Relaxed structures: Fm-3m SrO(100) on P-3m1 Tm2O2S(01-11)

4 cells of SrO(100) on 2 of Tm2O2S(01-11), with [011] along [2-1-10]; the film is strained by +1.8% and −0.8% in the plane and +0.0% along its normal. The learned potential PET-MAD placed the film on the substrate, for up to three pairs of terminations. DFT then relaxed up to 6 Å on each side of the interface, with the rest of the substrate held and the rest of the film rigid, and the same atoms of each slab alone.

The interface (56 O, 14 S, 28 Sr and 28 Tm atoms), relaxed in r2SCAN+rVV10:
126
Lattice="3.7054 0 0 0 14.4513 0 0 0 50.4" pbc="T T F"
O 1.853 4.564 6.745
O 0 11.79 6.745
S 1.854 1.327 7.368
Tm 3.705 3.549 7.388
S 0.001 8.553 7.368
Tm 1.852 10.774 7.388
Tm 1.852 6.487 7.779
Tm 3.704 13.712 7.779
O 0 5.514 8.526
O 1.853 12.74 8.526
O 0.001 3.018 9.587
O 1.854 10.243 9.587
Tm 1.853 2.017 10.331
Tm 0 9.243 10.331
S 1.853 7.148 10.528
S 0 14.374 10.528
Tm 0.001 5.024 10.685
Tm 1.854 12.25 10.685
O 1.854 4.013 11.394
O 0.002 11.239 11.394
O 1.853 1.576 12.62
O 0 8.801 12.62
Tm 0 0.595 13.328
Tm 1.853 7.82 13.328
S 0 5.701 13.471
S 1.853 12.926 13.471
Tm 1.853 3.581 13.614
Tm 0 10.807 13.614
O 0 2.6 14.322
O 1.853 9.825 14.322
O 0 0.151 15.495
O 1.853 7.376 15.495
Tm 0 6.395 16.203
Tm 1.853 13.621 16.203
S 1.853 4.276 16.346
S 0 11.501 16.346
Tm 0 2.156 16.489
Tm 1.853 9.382 16.489
O 1.853 1.175 17.197
O 0 8.4 17.197
O 0 5.951 18.37
O 1.853 13.177 18.37
Tm 1.853 4.97 19.078
Tm 0 12.195 19.078
S 0 2.85 19.221
S 1.853 10.076 19.221
Tm 1.853 0.731 19.364
Tm 0 7.956 19.364
O 1.853 6.975 20.072
O 0 14.201 20.072
O 3.66 11.766 21.246
O 1.888 4.541 21.253
Tm 1.806 10.777 21.919
Tm 0.038 3.593 21.958
S 1.861 1.414 22.064
S 3.683 8.654 22.081
Tm 1.889 6.508 22.293
Tm 3.658 13.752 22.253
O 0.047 5.556 23.009
O 1.792 12.772 22.973
O 0.096 3.04 24.045
O 1.743 10.287 24.038
Tm 1.915 2.1 24.668
Tm 3.641 9.323 24.713
S 1.895 7.267 25.057
Tm 1.647 12.244 25.108
S 3.628 14.446 25.09
Tm 0.209 5.028 25.341
O 2.043 3.958 25.715
O 3.501 11.246 25.696
O 0.4 5.402 27.628
Sr 2.73 0.017 28.013
Sr 2.435 7.275 27.953
Sr 2.448 3.566 28.085
O 0.643 8.989 28.097
Sr 2.784 10.87 28.08
O 1.018 12.654 28.081
O 0.738 1.826 28.166
O 2.637 0.01 30.606
Sr 0.742 1.793 30.616
O 2.544 3.677 30.615
Sr 0.668 5.433 30.602
O 2.538 7.181 30.562
Sr 0.741 9.033 30.585
O 2.637 10.833 30.616
Sr 0.816 12.66 30.589
Sr 2.59 0.005 33.158
O 0.738 1.812 33.158
Sr 2.59 3.618 33.158
O 0.738 5.425 33.158
Sr 2.59 7.231 33.158
O 0.738 9.037 33.158
Sr 2.59 10.844 33.158
O 0.738 12.65 33.158
O 2.59 0.005 35.732
Sr 0.738 1.812 35.732
O 2.59 3.618 35.732
Sr 0.738 5.425 35.732
O 2.59 7.231 35.732
Sr 0.738 9.037 35.732
O 2.59 10.844 35.732
Sr 0.738 12.65 35.732
Sr 2.59 0.005 38.305
O 0.738 1.812 38.305
Sr 2.59 3.618 38.305
O 0.738 5.425 38.305
Sr 2.59 7.231 38.305
O 0.738 9.037 38.305
Sr 2.59 10.844 38.305
O 0.738 12.65 38.305
O 2.588 0.007 40.879
Sr 0.738 1.814 40.879
O 2.588 3.619 40.879
Sr 0.738 5.427 40.879
O 2.588 7.232 40.879
Sr 0.738 9.039 40.879
O 2.588 10.845 40.879
Sr 0.738 12.652 40.879
Sr 2.59 0.005 43.42
O 0.736 1.807 43.352
Sr 2.59 3.618 43.42
O 0.736 5.42 43.352
Sr 2.59 7.231 43.42
O 0.736 9.033 43.352
Sr 2.59 10.844 43.42
O 0.736 12.645 43.352

The strained slab of Fm-3m SrO(100) alone (28 O and 28 Sr atoms), relaxed in r2SCAN+rVV10:
56
Lattice="3.7054 0 0 0 14.4513 0 0 0 28.8" pbc="T T F"
Sr 2.543 3.606 6.728
Sr 2.543 7.219 6.728
Sr 2.543 10.832 6.728
Sr 2.543 14.445 6.728
O 0.69 1.798 6.784
O 0.69 5.411 6.784
O 0.69 9.024 6.784
O 0.69 12.637 6.784
O 2.543 3.606 9.239
O 2.543 7.219 9.239
O 2.543 10.832 9.239
O 2.543 14.445 9.239
Sr 0.69 1.8 9.264
Sr 0.69 5.413 9.264
Sr 0.69 9.025 9.264
Sr 0.69 12.638 9.264
O 0.691 1.8 11.827
Sr 2.543 3.606 11.827
O 0.691 5.413 11.827
Sr 2.543 7.219 11.827
O 0.691 9.026 11.827
Sr 2.543 10.832 11.827
O 0.691 12.639 11.827
Sr 2.543 14.445 11.827
Sr 0.691 1.8 14.4
O 2.543 3.606 14.4
Sr 0.691 5.413 14.4
O 2.543 7.219 14.4
Sr 0.691 9.026 14.4
O 2.543 10.832 14.4
Sr 0.691 12.639 14.4
O 2.543 14.445 14.4
O 0.691 1.8 16.974
Sr 2.543 3.606 16.974
O 0.691 5.413 16.974
Sr 2.543 7.219 16.974
O 0.691 9.026 16.974
Sr 2.543 10.832 16.974
O 0.691 12.639 16.974
Sr 2.543 14.445 16.974
Sr 0.691 1.802 19.547
O 2.541 3.608 19.547
Sr 0.691 5.415 19.547
O 2.541 7.221 19.547
Sr 0.691 9.028 19.547
O 2.541 10.833 19.547
Sr 0.691 12.64 19.547
O 2.541 14.446 19.547
O 0.689 1.795 22.02
O 0.689 5.408 22.02
O 0.689 9.021 22.02
O 0.689 12.634 22.02
Sr 2.543 3.606 22.088
Sr 2.543 7.219 22.088
Sr 2.543 10.832 22.088
Sr 2.543 14.445 22.088
